Relaxed structures: Sr3Ir on amorphous ZrO2

The learned potential PET-MAD made the oxide and the electrode by melting and quenching. DFT then relaxed the atoms toward forces of 0.1 eV/Å.

A periodic stack of oxide and electrode (Ir7O84Sr20Zr42), relaxed in r2SCAN:
153
Lattice="10.5 0 0 0 10.5 0 0 0 24.7807" pbc="T T T"
Zr 3.666 2.568 0.059
Zr 1.217 6.556 0.283
Zr 9.663 9.609 0.562
Zr 10.38 2.645 0.683
O 8.217 7.892 0.723
O 3.545 0.518 0.905
O 0.77 4.519 0.958
O 0.479 0.628 1.209
Zr 7.158 1.318 1.224
O 5.539 2.903 1.209
O 8.283 3.135 1.393
O 0.392 8.127 1.381
O 5.152 5.862 1.649
O 5.335 8.586 1.569
Zr 6.98 4.691 1.674
O 2.92 2.91 1.946
O 8.136 10.094 1.9
O 2.38 6.288 2.139
Zr 2.126 0.317 2.389
Zr 7.222 8.25 2.399
O 2.822 8.933 2.445
O 7.919 6.185 2.727
O 0.272 2.753 2.824
Zr 4.123 7.346 2.849
Zr 1.676 4.413 2.9
O 6.277 1.22 3.108
Zr 4.695 2.679 3.198
Zr 1.228 7.822 3.435
O 0.244 5.95 3.482
O 6.303 4.063 3.575
O 0.722 9.852 3.724
O 3.229 1.19 3.878
O 3.573 4.371 3.958
O 5.763 7.644 3.973
O 8.319 8.381 4.179
O 8.776 1.085 4.324
Zr 9.041 6.354 4.469
O 2.841 7.381 4.536
Zr 10.075 2.672 4.73
O 8.846 4.307 4.891
O 1.239 3.862 4.955
Zr 6.929 1.028 5.182
O 5.231 2.306 5.215
Zr 9.84 9.945 5.278
O 5.463 10.051 5.345
O 0.077 7.824 5.372
Zr 6.75 4.253 5.549
Zr 3.78 0.669 5.791
O 7.397 6.282 5.817
Zr 6.619 8.334 5.756
Zr 3.035 4.236 5.925
O 0.183 1.196 6.024
O 7.967 9.878 6.25
O 7.431 2.595 6.536
O 2.681 9.712 6.524
O 5.041 4.594 6.59
O 3.001 2.4 6.816
Zr 1.793 7.861 6.86
O 2.407 5.795 6.999
O 6.05 8.141 7.614
Sr 1.397 0.779 8.163
Sr 5.057 2.724 8.298
Sr 4.891 6.181 8.344
Sr 8.633 8.199 8.732
Sr 8.556 2.378 9.115
Sr 1.213 5.133 9.19
Sr 4.553 9.383 9.156
Ir 1.551 8.259 9.384
Ir 8.706 5.225 10.308
Ir 10.409 9.9 10.37
Ir 6.448 4.324 10.551
Ir 4.093 4.792 10.745
Ir 3.007 6.966 11.005
Sr 10.341 7.258 11.928
Sr 6.027 7.006 12.11
Sr 5.23 2.132 12.164
Sr 2.205 9.942 12.443
Sr 8.615 0.012 12.677
Sr 8.628 4.059 12.965
Sr 2.251 4.451 13.078
Ir 3.373 7.231 13.549
Sr 4.884 9.155 15.416
Sr 5.114 5.372 15.64
Sr 1.482 7.38 15.763
Sr 6.416 1.798 16.233
Sr 8.563 8.167 16.264
Sr 10.412 1.651 16.809
O 6.405 3.686 17.64
O 5.403 0.121 17.795
O 1.868 6.085 17.812
O 4.757 5.651 18.039
O 10.371 7.744 17.951
O 8.18 1.578 18.08
O 7.263 8.537 18.323
O 3.577 2.312 18.44
O 8.515 5.431 18.361
O 0.129 3.475 18.629
Zr 0.049 5.642 18.619
Zr 6.708 6.607 18.567
O 1.361 0.714 18.677
O 2.736 8.802 18.809
Zr 3.668 0.206 18.944
Zr 7.996 3.41 19.009
Zr 0.613 9.26 19.049
Zr 7.098 0.009 19.127
Zr 4.898 3.747 19.091
Zr 3.317 6.718 19.081
O 9.196 9.945 19.471
Zr 1.833 2.66 19.616
O 5.22 7.449 19.726
O 6.22 2.109 19.758
O 3.009 4.621 19.755
O 6.557 4.834 19.976
O 5.306 10.123 20.419
O 0.21 5.763 20.521
O 3.035 1.133 20.743
O 8.55 3.378 21.044
O 0.548 8.743 21.016
O 3.054 6.939 21.115
O 4.708 3.475 21.3
O 7.578 0.528 21.368
Zr 9.162 9.601 21.502
Zr 5.322 1.455 21.591
O 1.597 3.344 21.587
Zr 5.421 8.133 21.599
O 7.48 8.277 21.675
O 10.26 0.887 21.928
Zr 3.132 4.921 21.872
Zr 6.656 4.485 21.984
O 8.242 5.726 22.161
O 5.189 5.971 22.238
Zr 10.214 5.024 22.374
Zr 1.822 1.206 22.538
Zr 8.628 1.947 22.601
Zr 2.019 8.126 22.629
O 4.026 9.14 22.651
O 6.643 2.603 22.84
O 1.614 5.782 22.988
O 3.939 1.429 23.167
O 1.606 9.936 23.39
O 9.75 3.407 23.549
O 9.279 8.982 23.46
Zr 8.02 7.247 23.581
O 5.932 7.888 23.783
O 3.865 4.408 23.908
O 9.9 6.375 23.908
O 1.677 2.322 24.264
O 6.865 5.379 24.446
Zr 4.874 6.174 24.423
O 3.203 7.424 24.522
O 6.102 0.29 24.632
O 8.858 1.117 24.587
Zr 4.58 9.558 24.65

A periodic stack of oxide and electrode (Ir7O84Sr20Zr42), relaxed in r2SCAN:
153
Lattice="10.5 0 0 0 10.5 0 0 0 25.08" pbc="T T T"
Zr 6.912 5.73 0.2
O 5.712 9.998 0.266
Zr 6.91 1.236 0.36
Zr 1.889 3.137 0.524
Zr 9.325 3.461 0.682
O 2.787 1.288 0.76
O 0.161 7.421 1.12
O 0.576 4.687 1.204
O 3.087 6.676 1.187
Zr 9.037 8.955 1.373
O 0.177 2.126 1.508
O 8.526 5.233 1.655
Zr 2.036 8.52 1.684
O 7.766 2.752 1.784
O 3.325 3.522 1.991
O 5.84 5.172 1.963
O 5.672 1.31 2.139
O 0.396 9.773 2.059
O 8.479 0.181 2.445
O 3.426 9.904 2.469
Zr 3.766 1.499 2.645
Zr 3.731 5.458 2.629
Zr 10.312 5.902 2.682
O 8.224 7.758 2.704
Zr 10.402 0.95 3.14
Zr 7.299 4.363 3.17
O 2.338 7.895 3.615
O 1.731 5.312 3.658
O 6.088 9.517 3.677
Zr 7.048 0.873 3.838
O 1.799 1.992 3.836
O 4.702 6.872 3.803
O 9.307 4.595 3.969
O 6.271 2.933 4.082
Zr 4.196 8.912 4.202
O 8.932 1.83 4.318
O 10.233 7.056 4.424
Zr 7.304 8.016 4.51
O 4.279 0.98 4.603
O 3.981 4.35 4.675
O 7.137 5.822 4.76
O 0.432 10.331 4.968
O 8.203 9.742 5.053
Zr 1.851 3.706 5.183
Zr 1.62 7.002 5.332
Zr 2.236 0.669 5.598
Zr 5.026 5.989 5.724
Zr 5.145 2.713 5.808
Zr 9.179 5.609 5.764
O 5.638 8.036 5.824
O 3.073 9.341 5.815
O 6.839 1.416 5.967
O 0.512 2.368 6.119
O 0.704 5.19 6.099
Zr 9.044 2.055 6.317
O 8.508 7.504 6.34
Zr 9.782 9.23 6.286
O 3.125 2.542 6.433
O 3.249 6.491 6.438
O 5.638 4.377 6.799
O 0.801 8.042 6.849
O 8.632 3.955 6.854
Sr 6.474 9.923 7.439
O 9.128 0.277 7.47
Sr 2.975 8.364 8.187
Sr 7.04 4.358 8.778
Sr 3.14 1.852 8.857
Sr 9.03 0.579 9.988
Ir 5.02 10.015 10.046
Ir 6.137 1.675 10.098
Sr 0.514 5.309 10.603
Sr 6.17 7.374 11.143
Ir 7.647 3.048 11.348
Sr 4.446 3.499 12.039
Sr 2.787 10.051 12.038
Ir 8.541 5.151 12.067
Sr 6.203 0.542 13.012
Sr 9.578 8.174 13.132
Sr 0.201 2.48 13.276
Ir 10.269 5.49 13.755
Sr 2.73 6.102 14.128
Ir 3.353 1.471 14.383
Sr 7.289 4.137 14.451
Ir 4.365 3.669 14.993
Sr 1.932 9.773 15.93
Sr 1.92 3.366 16.673
Sr 5.293 1.126 16.813
Sr 9.572 6.518 16.831
Sr 5.322 5.178 17.793
Sr 9.143 1.03 17.864
O 8.732 8.804 17.909
O 0.651 4.963 18.043
O 5.256 9.365 17.962
O 1.828 8.191 18.077
O 5.68 2.765 18.648
O 3.25 4.286 18.661
O 8.707 3.248 18.893
Zr 2.155 6.209 18.856
Zr 7.056 8.938 19.054
Zr 3.648 9.092 19.16
O 4.034 6.969 19.265
O 9.629 6.45 19.428
Zr 0.029 8.662 19.393
O 7.396 0.436 19.601
Zr 10.115 4.418 19.737
O 6.858 6.943 19.706
Zr 3.896 2.781 19.79
O 10.289 0.281 19.861
O 3.78 0.55 20.053
Zr 7.031 3.105 20.173
O 5.275 8.915 20.541
O 5.476 4.569 20.648
O 8.612 8.797 20.58
O 1.73 9.316 20.642
O 1.732 5.481 20.73
O 8.243 4.631 21.079
Zr 5.235 6.651 21.11
Zr 1.522 0.837 21.154
O 0.293 3.193 21.343
Zr 8.647 6.839 21.252
Zr 8.792 0.221 21.411
O 5.485 2.14 21.405
O 8.169 2.143 21.59
O 3.008 3.084 21.585
Zr 5.072 0.083 21.699
Zr 1.347 7.454 21.691
O 3.376 7.585 21.932
O 10.199 5.539 22.266
O 10.481 0.646 22.405
O 6.845 7.187 22.384
Zr 1.712 4.389 22.496
O 7.032 10.19 22.466
O 3.211 0.532 22.668
Zr 9.19 3.502 22.705
O 4.324 5.542 22.8
O 9.941 7.93 22.849
Zr 4.832 3.515 22.971
O 4.807 9.102 23.259
O 1.708 6.279 23.683
O 0.425 3.414 24.007
Zr 3.69 7.222 23.959
Zr 6.779 8.768 23.959
O 3.062 3.661 24.085
O 6.255 4.291 24.137
O 5.308 1.722 24.168
Zr 10.15 6.555 24.229
O 8.391 2.335 24.337
O 8.775 4.983 24.27
Zr 3.895 0.098 24.552
O 5.551 7.143 24.843
O 2.683 8.91 24.873
O 8.226 7.472 24.983
O 8.151 10.072 24.981

A periodic stack of oxide and electrode (Ir7O84Sr20Zr42), relaxed in r2SCAN:
153
Lattice="10.5 0 0 0 10.5 0 0 0 25.1725" pbc="T T T"
Zr 7.732 2.176 0.082
O 5.487 2.407 0.144
O 1.762 8.029 0.196
Zr 7.131 9.46 0.166
O 9.209 3.734 0.3
Zr 4.053 3.982 0.293
O 5.724 5.204 0.393
O 0.539 0.904 0.835
O 2.691 5.367 0.834
O 8.372 0.49 1.114
O 2.799 10.23 1.099
O 5.694 0.181 1.363
Zr 5.966 6.802 1.646
O 8.026 5.857 1.681
O 10.483 8.879 1.7
O 0.931 3.281 1.766
O 0.18 5.842 1.754
O 4.493 8.2 1.776
O 7.337 2.974 1.908
Zr 2.411 1.571 2.124
O 7.16 8.475 2.115
Zr 2.218 8.646 2.242
O 3.667 3.416 2.291
Zr 5.516 2.097 2.528
Zr 9.248 4.158 2.532
Zr 9.825 0.337 2.556
Zr 9.241 7.306 2.687
Zr 1.99 4.832 2.827
O 2.433 6.799 3.067
Zr 5.279 9.586 3.133
O 1.357 10.367 3.262
O 4.031 0.737 3.392
O 5.561 6.248 3.52
O 9.702 2.042 3.592
O 6.698 0.69 3.664
O 0.306 4.445 4.128
O 3.431 8.914 4.104
O 9.179 9.658 4.136
O 2.174 2.225 4.287
O 8.069 4.265 4.274
O 0.191 7.341 4.313
O 5.41 3.079 4.447
O 8.161 7.159 4.494
O 2.964 4.945 4.715
O 6.151 8.995 5.008
Zr 2.529 0.135 5.065
Zr 2.857 7 5.134
Zr 9.388 5.647 5.223
Zr 6.258 6.9 5.193
Zr 7.585 10.393 5.242
Zr 0.351 2.625 5.326
Zr 3.573 3.181 5.716
Zr 6.878 3.486 5.736
Zr 10.361 8.729 5.77
O 0.563 0.616 5.873
O 1.89 8.789 6.143
O 4.477 6.931 6.248
O 3.724 1.126 6.296
O 7.349 1.587 6.422
O 7.074 5.503 6.447
O 9.56 3.744 6.504
O 1.79 3.319 6.69
O 8.771 9.601 6.784
O 9.938 7 6.866
O 5.136 3.544 7.023
Sr 9.168 1.196 8.146
Sr 0.699 4.955 8.079
Sr 5.332 1.24 8.256
Sr 5.163 5.65 8.322
Sr 8.344 8.039 8.56
Sr 2.636 8.571 8.608
Ir 5.668 8.848 9.84
Ir 7.297 0.001 10.403
Ir 4.161 7.28 10.824
Sr 10.14 9.894 11.621
Sr 3.972 10.351 11.945
Ir 2.1 7.774 11.958
Sr 7.07 7.252 12.099
Sr 3.527 4.442 12.258
Sr 7.353 3.07 12.724
Sr 10.467 6 13.471
Ir 1.184 8.888 13.911
Sr 4.277 7.43 14.126
Sr 1.098 1.343 14.61
Ir 7.537 5.733 14.691
Ir 5.329 4.608 14.764
Sr 8.733 8.595 15.583
Sr 5.349 1.665 15.92
Sr 2.753 4.637 16.448
Sr 2.069 8.623 16.764
Sr 8.668 4.067 16.865
Sr 6.066 6.447 17.52
O 1.657 6.49 17.971
O 4.979 1.69 18.424
O 4.124 4.885 18.57
O 4.152 8.046 18.551
O 2.36 10.245 18.567
O 6.984 4.303 18.778
O 10.052 8.788 18.768
Zr 4.493 10.137 18.942
O 0.273 1.871 19.059
O 9.733 4.887 19.105
Zr 0.065 6.812 19.319
Zr 3.138 6.547 19.41
Zr 5.196 3.419 19.462
Zr 0.588 10.418 19.492
Zr 8.026 8.641 19.968
O 6.19 9.688 20.005
O 6.622 6.902 20.148
Zr 0.237 3.443 20.218
O 1.519 5.123 20.402
Zr 7.956 5.199 20.388
O 1.723 7.825 20.402
O 4.022 0.22 20.827
O 9.064 10.433 20.811
O 9.312 7.089 21.026
O 3.923 3.032 21.102
O 8.973 3.328 21.182
O 6.135 4.434 21.2
O 3.961 5.998 21.211
O 1.439 10.402 21.259
O 6.586 1.677 21.352
O 1.426 2.841 21.816
Zr 5.728 6.837 21.908
Zr 2.74 1.272 21.989
Zr 8.55 1.436 22.061
O 4.426 8.429 22.11
O 7.186 8.624 22.132
Zr 5.719 10.199 22.117
Zr 2.545 4.733 22.2
Zr 2.27 8.485 22.253
Zr 5.646 3.034 22.629
O 7.541 6.034 22.676
Zr 8.905 7.745 23.023
O 0.373 8.533 23.039
O 4.516 1.313 23.066
O 2.155 6.581 23.08
O 4.162 4.281 23.432
O 7.27 0.749 23.614
O 2.39 10.292 23.59
O 9.735 1.728 23.733
O 7.291 3.576 23.707
O 1.256 4.365 23.903
O 5.442 9.623 24.196
O 9.614 6.303 24.316
O 9.026 9.225 24.474
Zr 7.799 5.351 24.726
Zr 0.556 9.614 24.849
Zr 0.558 2.75 24.927
O 7.058 7.409 24.851
Zr 1.095 6.162 24.966
Zr 4.192 0.577 25.053
O 2.692 2.275 25.075

A periodic stack of oxide and electrode (Ir7O84Sr20Zr42), relaxed in r2SCAN:
153
Lattice="10.5 0 0 0 10.5 0 0 0 24.6751" pbc="T T T"
Zr 7.814 5.188 0.082
Zr 7.538 8.692 0.066
Zr 6.798 1.757 0.191
O 8.648 3.132 0.191
Zr 4.208 6.551 0.251
Zr 3.855 10.165 0.262
O 2.387 6.062 0.772
O 10.49 1.504 1.113
O 8.586 7.129 1.084
O 0.284 4.107 1.33
O 3.936 8.439 1.288
O 5.128 1.102 1.547
O 2.606 0.619 1.572
O 10.243 9.362 1.639
O 6.71 9.198 1.81
O 2.953 3.719 1.954
O 7.796 4.589 2.115
O 5.132 6.155 2.059
O 0.425 6.788 2.055
O 7.568 1.702 2.162
Zr 9.225 2.972 2.229
Zr 1.615 5.113 2.548
Zr 0.875 0.276 2.741
Zr 3.656 2.113 2.742
Zr 9.438 7.865 2.957
Zr 6.591 0.182 3.124
Zr 4.279 7.832 3.261
Zr 6.378 5.202 3.416
O 9.948 1.564 3.722
O 10.115 4.183 3.777
O 2.711 6.594 3.751
O 4.989 3.698 3.887
O 7.831 6.723 3.926
O 2.056 1.597 3.959
O 8.144 9.353 4.002
O 4.921 1.136 4.21
O 5.537 9.139 4.236
O 0.266 9.541 4.363
O 2.166 4.205 4.6
O 10.359 6.94 4.662
O 5.306 6.489 4.784
O 7.416 1.213 4.98
Zr 0.644 2.855 5.036
O 7.369 4.169 5.016
Zr 1.784 8.099 5.123
Zr 9.151 0.186 5.346
Zr 9.124 5.411 5.285
Zr 3.639 5.314 5.434
Zr 5.898 2.62 5.453
Zr 7.042 8.091 5.5
Zr 4.317 10.086 5.698
O 0.004 1.368 6.303
O 10.236 4.221 6.425
O 2.515 9.511 6.443
O 2.651 6.642 6.481
O 4.835 4.096 6.622
O 7.99 6.584 6.623
O 8.263 9.345 6.621
O 5.073 1.246 6.809
O 5.466 8.768 6.764
Sr 1.191 0.372 8.131
Sr 6.574 5.315 8.194
Sr 3.46 7.872 8.45
Sr 9.244 7.889 8.451
Sr 6.48 10.363 8.506
Sr 4.276 2.604 8.73
Sr 10.267 3.689 8.821
Ir 8.833 0.936 9.888
Ir 7.656 3.052 10.002
Ir 3.307 10.494 10.165
Ir 7.311 7.153 10.639
Ir 8.211 9.363 10.919
Ir 8.182 5.008 11.338
Sr 0.674 9.583 11.526
Sr 5.028 9.007 11.927
Sr 5.392 5.059 12.148
Sr 3.018 1.803 12.349
Sr 7.836 1.759 12.637
Sr 0.703 5.19 12.621
Sr 8.286 7.648 13.521
Ir 8.575 4.625 13.853
Sr 1.361 9.306 15.652
Sr 9.842 2.321 15.828
Sr 6.309 4.945 16.052
Sr 5.312 8.678 16.397
Sr 3.256 2.692 16.471
Sr 9.9 5.944 16.567
O 8.246 1.768 17.515
O 1.036 2.545 17.772
O 5.594 6.682 17.812
O 5.682 3.154 17.873
O 0.996 9.696 17.972
O 8.079 5.394 18.224
O 5.98 10.04 18.286
O 3.464 1.213 18.435
O 3.333 4.303 18.44
O 3.469 8.366 18.384
O 1.5 6.319 18.502
Zr 7.906 0.147 18.705
Zr 7.571 3.269 18.705
Zr 3.834 6.357 19.027
Zr 1.217 1.01 19.065
Zr 7.232 6.908 19.139
Zr 1.346 4.346 19.242
Zr 1.432 8.231 19.313
O 8.41 8.608 19.328
Zr 4.257 10.03 19.4
Zr 4.487 2.842 19.523
O 9.811 0.755 19.69
O 9.01 3.64 20.174
O 6.257 3.394 20.432
O 5.546 6.386 20.363
O 2.317 9.943 20.353
O 1.871 2.401 20.454
O 7.473 0.001 20.822
O 4.599 1.135 20.783
O 2.898 7.232 20.782
O 0.65 5.204 20.984
O 0.372 8.385 21.045
O 5.053 9.023 21.038
O 8.248 6.762 21.054
Zr 8.722 1.754 21.261
O 3.896 3.684 21.382
Zr 8.898 8.897 21.425
Zr 9.237 5.026 21.711
Zr 2.531 5.33 21.904
Zr 5.797 0.144 22.177
Zr 5.658 7.283 22.219
O 9.633 0.146 22.3
Zr 2.796 1.978 22.345
Zr 2.317 8.668 22.283
O 9.713 3.111 22.492
Zr 5.673 3.696 22.538
O 7.067 8.763 22.616
O 7.039 1.867 22.662
O 7.364 4.889 22.681
O 3.361 10.447 22.91
O 4.508 5.569 22.997
O 1.611 6.84 23.05
O 1.982 3.765 23.187
O 4.595 2.098 23.365
O 4.105 8.058 23.384
O 1.165 1.371 23.504
O 9.458 8.436 23.674
O 9.749 5.507 23.799
Zr 0.29 3.133 24.193
O 1.441 9.086 24.18
O 5.788 10.315 24.185
O 6.402 6.873 24.278
Zr 10.285 10.431 24.273
O 8.266 0.176 24.647
O 6.183 3.761 24.645
Zr 0.373 7.173 24.671

A periodic stack of oxide and electrode (Ir7O84Sr20Zr42), relaxed in r2SCAN:
153
Lattice="10.5 0 0 0 10.5 0 0 0 25.2516" pbc="T T T"
Zr 7.882 3.086 0.027
Zr 9.737 0.132 0.128
Zr 2.279 7.63 0.125
Zr 2.259 2.667 0.203
Zr 9.682 5.698 0.573
O 0.867 9.349 0.604
O 6.037 10.15 0.776
O 3.372 1.113 0.939
O 0.762 1.401 1.166
O 0.865 3.987 1.226
O 3.316 9.001 1.195
O 3.688 6.503 1.303
O 1.028 6.586 1.258
O 3.462 3.904 1.376
O 8.703 1.575 1.534
O 6.188 2.218 1.454
O 5.842 4.884 1.604
O 6.237 7.587 1.618
O 8.633 9.591 1.742
O 8.697 4.268 1.753
Zr 2.009 10.441 2.009
O 9.011 6.859 2.157
Zr 7.065 0.423 2.275
Zr 2.266 5.279 2.366
Zr 10.153 2.738 2.509
Zr 7.18 6.026 2.67
Zr 4.443 8.069 2.65
Zr 5.328 3.332 2.91
Zr 9.364 8.46 3.368
O 5.703 9.576 3.462
O 1.236 1.809 3.639
O 3.833 2.029 3.58
O 2.792 7.066 3.593
O 0.535 9.733 3.555
O 3.163 9.794 3.695
O 0.911 4.469 3.85
O 3.704 4.571 3.897
O 6.269 1.586 3.965
O 6.762 4.466 4.039
O 5.511 6.86 4.043
O 9.114 1.969 4.183
O 7.953 7.09 4.377
O 8.187 9.758 4.468
Zr 4.549 0.506 4.713
O 0.198 7.471 4.72
Zr 2.473 3.012 4.934
Zr 1.989 8.534 5.051
Zr 0.141 0.816 5.189
Zr 6.563 8.452 5.152
Zr 3.843 6.136 5.361
Zr 0.487 5.673 5.516
Zr 7.633 1.372 5.592
O 4.156 8.301 5.734
Zr 7.133 5.275 5.97
O 3.684 1.747 6.133
O 2.366 4.737 6.144
O 6.111 10.429 6.101
O 0.942 2.383 6.199
O 1.397 10.052 6.193
O 7.257 3.116 6.475
O 9.231 5.294 6.462
O 5.211 5.165 6.577
O 9.219 0.907 6.68
O 6.929 7.371 6.794
Sr 5.148 2.877 7.92
Sr 9.491 3.215 7.901
Sr 1.918 0.939 8.155
Sr 5.29 8.907 8.246
Sr 2.29 5.613 8.529
Sr 8.905 7.096 8.488
Ir 4.095 0.734 10.257
Ir 3.152 2.953 10.44
Ir 0.911 3.93 10.404
Sr 7.964 0.501 10.588
Sr 5.435 5.604 10.669
Ir 0.433 6.281 10.948
Ir 9.777 8.424 10.942
Ir 7.359 7.997 11.146
Sr 2.52 8.552 11.249
Ir 5.469 9.501 11.216
Sr 1.016 1.231 11.954
Sr 8.74 4.861 12.187
Sr 5.088 1.684 12.933
Sr 2.187 4.859 12.984
Sr 5.657 7.89 13.796
Sr 9.769 8.362 13.765
Sr 2.506 10.227 15.99
Sr 9.917 2.288 16.187
Sr 1.851 5.754 17.062
Sr 6.6 10.051 17.109
Sr 8.473 6.158 17.181
O 2.638 10.464 18.406
O 8.38 3.898 18.701
O 10.403 6.189 18.682
O 6.709 1.085 18.822
O 2.971 6.944 18.782
O 10.464 2.221 18.866
Zr 2.005 1.807 19.112
O 1.96 4.067 19.123
O 7.02 6.513 19.087
O 4.903 4.554 19.21
O 5.334 9.274 19.219
Zr 3.277 8.794 19.489
Zr 8.532 1.84 19.552
Zr 10.301 4.33 19.787
Zr 6.752 4.608 19.813
Zr 3.335 5.343 20.106
O 3.708 1.915 20.169
O 8.646 8.516 20.225
O 1.37 8.881 20.328
Zr 5.496 0.741 20.393
Zr 10.369 7.417 20.393
Zr 6.64 7.99 20.395
O 6.719 2.606 20.725
O 4.63 7.193 20.945
O 9.282 5.729 21.105
O 1.56 6.178 21.134
O 9.024 0.826 21.264
O 1.43 1.191 21.276
O 3.62 9.672 21.366
O 6.693 9.927 21.353
O 0.544 3.691 21.534
O 6.563 5.076 21.732
O 3.341 4.273 21.887
Zr 3.026 2.209 22.237
Zr 1.513 9.783 22.25
O 4.974 1.535 22.344
O 10.316 8.386 22.268
Zr 8.619 9.529 22.269
Zr 10.029 2.201 22.519
O 7.259 7.702 22.471
Zr 6.256 3.157 22.69
Zr 4.397 8.178 22.721
Zr 1.459 5.087 22.828
O 8.323 3.481 22.949
Zr 8.202 5.645 23.079
O 10.46 0.162 23.328
O 2.484 8.284 23.41
O 2.852 0.686 23.616
O 1.467 3.034 23.618
O 10.302 5.708 23.798
O 5.353 9.555 23.76
O 6.67 1.776 24.157
O 4.122 3.036 24.284
O 6.45 4.555 24.274
O 5.096 7.026 24.298
O 8.241 9.624 24.293
O 2.707 5.679 24.352
Zr 4.883 0.867 24.636
O 9.492 2.063 24.559
O 8.129 6.777 24.904
Zr 6.718 8.334 24.975
Zr 4.637 5.087 25.143

A periodic stack of oxide and electrode (Ir7O84Sr20Zr42), relaxed in r2SCAN:
153
Lattice="10.5 0 0 0 10.5 0 0 0 24.868" pbc="T T T"
O 10.405 6.038 0.077
Zr 0.217 0.172 0.154
O 10.284 8.708 0.165
Zr 7.716 2.439 0.331
Zr 3.535 0.181 0.403
O 5.436 6.975 0.704
Zr 3.433 3.66 0.796
O 7.069 9.382 0.983
O 7.066 4.375 1.225
O 1.822 0.314 1.539
O 1.496 3.22 1.456
O 9.449 3.205 1.525
Zr 0.153 7.282 1.624
O 4.286 1.92 1.677
O 7.031 1.424 1.91
O 4.058 9.353 1.881
O 9.805 0.62 1.997
O 2.072 7.691 2.025
O 3.596 5.1 2.223
Zr 4.173 7.251 2.245
O 9.148 8.254 2.65
Zr 8.096 10.091 2.557
Zr 8.27 4.379 2.833
Zr 0.406 2.26 2.892
O 9.884 5.763 2.853
Zr 2.321 9.601 3.317
Zr 5.462 1.633 3.373
O 5.316 6.246 3.722
O 6.897 3.127 3.879
O 6.489 10.411 3.945
O 3.773 0.478 4.137
O 1.105 0.716 4.168
O 1.751 3.208 4.215
O 3.584 8.179 4.218
O 9.602 3.28 4.255
Zr 3.663 4.808 4.332
O 0.73 8.351 4.375
O 7.906 5.491 4.547
Zr 9.421 7.047 4.454
O 9.008 10.284 4.552
O 1.945 5.712 4.735
O 4.347 2.946 4.766
O 7.823 7.928 5.191
Zr 6.219 6.535 5.517
Zr 2.566 1.692 5.568
Zr 7.785 3.378 5.727
Zr 0.591 4.303 5.662
Zr 2.173 7.551 5.821
Zr 4.297 9.6 5.751
Zr 0.221 10.013 5.757
Zr 7.456 9.951 5.83
O 4.257 5.891 6.022
O 10.33 6.174 6.032
O 7.379 1.544 6.406
O 5.857 8.516 6.379
O 6.692 4.819 6.729
O 0.965 1.05 6.838
O 2.117 3.549 6.779
O 3.852 0.723 6.893
O 9.466 3.625 6.91
O 0.999 8.605 7.127
O 9.044 9.788 7.109
Sr 4.457 4.284 7.891
Sr 9.19 1.463 8.169
Sr 2.426 10.165 8.611
Sr 8.228 4.988 8.709
Sr 9.826 8.271 8.822
Sr 1.213 3.374 9.393
Sr 5.747 1.097 10.005
Ir 8.432 2.725 10.774
Ir 6.347 4.033 10.843
Ir 3.872 3.605 10.92
Ir 2.744 1.443 11.095
Sr 2.676 6.509 11.46
Sr 6.562 7.376 11.951
Sr 10.206 0.579 12.102
Sr 9.201 4.893 12.593
Ir 4.95 4.978 12.772
Sr 3.517 9.809 13.038
Sr 6.479 2.437 13.453
Sr 2.52 3.273 13.619
Ir 4.414 6.955 14.224
Ir 6.788 5.408 14.48
Sr 1.802 7.168 15.551
Sr 8.534 7.346 15.774
Sr 8.723 3.692 16.52
Sr 5.167 9.217 16.521
Sr 4.842 5.117 16.726
O 7.517 9.173 16.815
Sr 1.541 1.165 17.2
O 9.343 5.792 17.686
O 0.184 3.037 18.039
O 1.809 6.742 17.955
Zr 8.078 10.27 18.298
O 3.438 9.262 18.394
O 8 2.119 18.534
O 5.082 3.311 18.463
Zr 0.792 5.038 18.573
O 10.27 0.364 18.726
O 6.001 10.478 18.895
O 2.86 1.675 19.189
O 4.521 6.186 19.175
O 9.168 8.435 19.312
Zr 3.014 7.463 19.372
Zr 8.718 6.369 19.506
Zr 3.407 3.544 19.632
Zr 9.762 2.228 19.656
Zr 4.118 0.134 19.775
Zr 6.519 2.914 19.752
O 7.299 4.816 20.029
O 9.827 4.346 20.065
O 6.874 7.288 20.068
O 1.993 5.089 20.192
Zr 10.395 9.609 20.436
O 8.361 0.118 20.503
Zr 6.708 9.186 20.527
O 1.677 8.641 20.594
O 4.606 8.867 20.853
O 5.45 1.621 20.984
O 4.933 4.12 20.982
Zr 5.578 6.067 21.093
O 0.316 1.216 21.207
O 8.27 2.532 21.281
O 3.047 0.166 21.601
O 3.483 6.735 21.569
O 9.111 6.491 21.652
O 2.84 3.21 21.818
Zr 8.761 4.436 21.944
Zr 2.061 5.358 22.317
Zr 3.005 8.718 22.395
O 9.746 9.381 22.412
Zr 8.166 0.72 22.474
Zr 1.904 1.551 22.503
O 6.739 4.676 22.531
O 0.25 4.492 22.622
O 6.923 9.662 22.609
Zr 5.026 2.895 22.717
O 5.722 6.962 22.924
O 1.418 7.268 22.957
Zr 9.835 7.511 23.333
O 6.638 1.889 23.513
O 1.936 10.203 23.839
O 3.638 1.88 23.959
O 0.671 2.02 24.047
O 8.714 3.896 23.985
O 4.346 9.279 23.95
O 2.248 4.591 24.243
O 7.977 7.114 24.223
O 4.893 4.234 24.33
Zr 6.293 8.52 24.272
O 8.882 0.897 24.364
Zr 6.585 5.539 24.389
Zr 0.232 3.992 24.725
